Relaxed surfaces of V9InSn2 (Cmcm)

Miller indices refer to the conventional cell with roughly a = 5.8 Å, b = 9.2 Å, c = 13.1 Å. A slab's termination, or an adsorbate's site, needn't be the most stable one. Unless it was free, the lattice is the bulk crystal's, which may come from another functional.

A (110) slab (6 In, 12 Sn and 54 V atoms), relaxed in PBEsol:
72
Lattice="5.462 0 0 0 13.1129 0 0 0 28.0269" pbc="T T F"
In 2.603 3.278 7.11
Sn 2.631 7.643 7.164
Sn 2.631 12.026 7.164
V 5.309 3.278 7.53
V 5.351 7.629 7.553
V 5.351 12.04 7.553
V 3.904 1.113 8.331
V 3.904 5.444 8.331
V 3.914 9.835 8.338
V 0.838 1.098 8.467
V 0.838 5.459 8.467
V 0.851 9.835 8.451
V 1.448 3.278 9.596
V 4.42 3.278 9.684
V 1.428 7.638 9.65
V 4.394 7.641 9.684
V 1.428 12.031 9.65
V 4.394 12.029 9.684
V 5.43 1.084 10.716
V 5.43 5.473 10.716
V 5.401 9.835 10.688
Sn 2.748 1.115 10.754
Sn 2.748 5.441 10.754
In 2.726 9.835 10.755
In 0.488 3.278 12.264
Sn 0.452 7.673 12.282
Sn 0.452 11.997 12.282
V 3.267 3.278 12.4
V 3.227 7.645 12.372
V 3.227 12.025 12.372
V 1.757 1.082 13.337
V 1.757 5.474 13.337
V 4.228 1.086 13.365
V 4.228 5.471 13.365
V 1.76 9.835 13.371
V 4.215 9.835 13.368
V 2.27 3.278 14.659
V 4.725 3.278 14.656
V 2.258 7.642 14.662
V 4.729 7.639 14.69
V 2.258 12.027 14.662
V 4.729 12.03 14.69
V 3.218 9.835 15.627
Sn 0.572 1.116 15.745
V 3.259 1.088 15.654
Sn 0.572 5.44 15.745
V 3.259 5.468 15.654
In 0.535 9.835 15.763
V 1.085 3.278 17.339
In 3.759 3.278 17.272
V 1.055 7.64 17.311
Sn 3.738 7.672 17.273
V 1.055 12.029 17.311
Sn 3.738 11.998 17.273
V 2.092 1.084 18.342
V 2.092 5.472 18.342
V 2.065 9.835 18.343
V 5.058 1.082 18.376
V 5.058 5.475 18.376
V 5.037 9.835 18.431
V 0.173 3.278 19.576
V 0.185 7.654 19.559
V 0.185 12.015 19.559
V 2.572 3.278 19.689
V 2.581 7.669 19.696
V 2.581 12 19.696
V 1.135 1.073 20.474
V 1.135 5.484 20.474
V 1.177 9.835 20.497
Sn 3.854 1.087 20.863
Sn 3.854 5.47 20.863
In 3.883 9.835 20.917

A (010) slab (6 In, 12 Sn and 54 V atoms), relaxed in PBEsol:
72
Lattice="5.9519 0 0 0 13.1129 0 0 0 26.5406" pbc="T T F"
Sn 0 1.094 7.115
Sn 0 5.462 7.115
In 0 9.835 7.108
V 2.976 1.106 7.719
V 2.976 5.45 7.719
V 2.976 9.835 7.711
V 1.661 3.278 7.841
V 4.291 3.278 7.841
V 1.674 7.635 7.873
V 4.277 7.635 7.873
V 1.674 12.034 7.873
V 4.277 12.034 7.873
V 1.553 1.087 9.605
V 4.399 1.087 9.605
V 1.553 5.469 9.605
V 4.399 5.469 9.605
V 1.585 9.835 9.585
V 4.367 9.835 9.585
V 2.976 3.278 9.915
V 2.976 7.636 9.924
V 2.976 12.033 9.924
In 0 3.278 10.054
Sn 0 7.67 10.075
Sn 0 11.999 10.075
Sn 2.976 1.112 11.887
Sn 2.976 5.444 11.887
In 2.976 9.835 11.894
V 0 1.09 12.098
V 0 5.467 12.098
V 0 9.835 12.102
V 1.345 3.278 12.379
V 4.606 3.278 12.379
V 1.37 7.643 12.385
V 4.582 7.643 12.385
V 1.37 12.026 12.385
V 4.582 12.026 12.385
V 1.37 1.087 14.156
V 4.582 1.087 14.156
V 1.37 5.47 14.156
V 4.582 5.47 14.156
V 1.345 9.835 14.162
V 4.606 9.835 14.162
V 0 3.278 14.439
V 0 7.646 14.443
V 0 12.023 14.443
In 2.976 3.278 14.646
Sn 2.976 7.669 14.654
Sn 2.976 12.001 14.654
Sn 0 1.114 16.465
Sn 0 5.443 16.465
In 0 9.835 16.486
V 2.976 1.08 16.616
V 2.976 5.477 16.616
V 2.976 9.835 16.626
V 1.553 7.644 16.935
V 4.399 7.644 16.935
V 1.553 12.026 16.935
V 4.399 12.026 16.935
V 1.585 3.278 16.955
V 4.367 3.278 16.955
V 1.674 1.079 18.667
V 4.277 1.079 18.667
V 1.674 5.478 18.667
V 4.277 5.478 18.667
V 1.661 9.835 18.699
V 4.291 9.835 18.699
V 2.976 3.278 18.83
V 2.976 7.663 18.822
V 2.976 12.007 18.822
In 0 3.278 19.433
Sn 0 7.651 19.426
Sn 0 12.019 19.426

A (001) slab (2 In, 4 Sn and 18 V atoms), relaxed in PBEsol:
24
Lattice="5.462 0 0 -2.2192 4.9909 0 0 0 25.5001" pbc="T T F"
Sn 2.588 1.867 6.878
V -0.169 1.685 7.448
V -1.385 4.449 7.418
V 1.635 4.46 7.448
V 1.529 0.696 9.348
V 3.228 3.311 9.348
V 4.464 0.649 9.464
In 0.452 3.255 9.576
Sn 2.791 1.735 11.581
V -1.231 4.349 11.63
V 0.02 1.611 11.724
V 1.779 4.318 11.724
V 1.463 0.673 13.776
V 3.222 3.38 13.776
V 4.474 0.642 13.87
Sn 0.451 3.256 13.919
In 2.791 1.735 15.924
V -1.221 4.342 16.036
V 0.015 1.679 16.153
V 1.714 4.295 16.153
V 1.608 0.53 18.052
V 4.628 0.542 18.082
V 3.411 3.306 18.052
Sn 0.655 3.124 18.623

A (111) slab (6 In, 12 Sn and 54 V atoms), relaxed in PBEsol with the first 32 atoms held:
72
Lattice="5.462 0 0 2.2192 14.0306 0 0 0 29.4494" pbc="T T F"
Sn 2.658 11.831 11.944
V 5.433 11.818 12.046
V 3.988 9.423 12.178
V 6.439 9.417 12.194
V 4.475 6.915 12.607
V 1.476 6.899 12.651
Sn 2.804 4.475 12.841
V 5.491 4.533 12.756
In 0.463 1.908 13.491
V 3.246 1.862 13.613
V 3.986 13.516 13.698
V 6.449 13.499 13.741
V 4.475 11.012 14.167
V 6.938 10.995 14.21
V 5.459 8.618 14.294
In 2.78 8.572 14.416
Sn 5.901 6.005 15.067
V 3.214 5.947 15.152
V 1.767 3.581 15.257
V 4.23 3.565 15.3
V 2.266 1.063 15.713
V 4.717 1.057 15.729
V 5.491 12.692 15.862
Sn 2.804 12.68 15.963
Sn 5.901 10.056 16.609
V 3.214 10.043 16.71
V 1.769 7.648 16.843
V 4.22 7.642 16.859
V 2.256 5.14 17.272
V 4.718 5.124 17.315
V 3.271 2.757 17.421
Sn 0.585 2.699 17.505
Sn 4.843 13.914 7.19
V 7.579 13.817 7.557
V 6.195 11.52 7.725
V 2.95 11.622 7.794
In 2.606 3.808 8.667
V 5.317 3.63 9.045
V 3.929 1.396 9.111
V 0.876 1.278 9.223
V 3.744 12.808 9.54
In 4.775 10.197 9.602
V 6.614 12.852 9.604
V 1.972 10.429 9.733
Sn 2.697 7.756 10.223
V 3.992 5.34 10.562
V 5.465 7.681 10.596
V 0.914 5.292 10.679
V 1.496 2.865 11.019
V 4.455 2.849 11.094
Sn 2.761 0.441 11.337
V 5.437 0.429 11.304
In 3.735 0.116 18.123
V 1.07 0.09 18.174
V 4.264 11.719 18.369
V 7.215 11.718 18.393
V 2.309 9.274 18.78
V 3.236 6.879 18.867
V 4.703 9.219 18.881
In 6.008 6.82 19.269
V 1.256 4.122 19.717
Sn 3.919 4.364 19.842
V 2.077 1.725 19.864
V 4.948 1.766 19.926
V 2.347 13.287 20.249
V 4.769 13.196 20.348
V 3.351 10.933 20.402
Sn 6.076 10.777 20.738
V 5.737 2.974 21.664
V 2.51 3.071 21.729
V 1.108 0.792 21.923
Sn 3.845 0.685 22.274
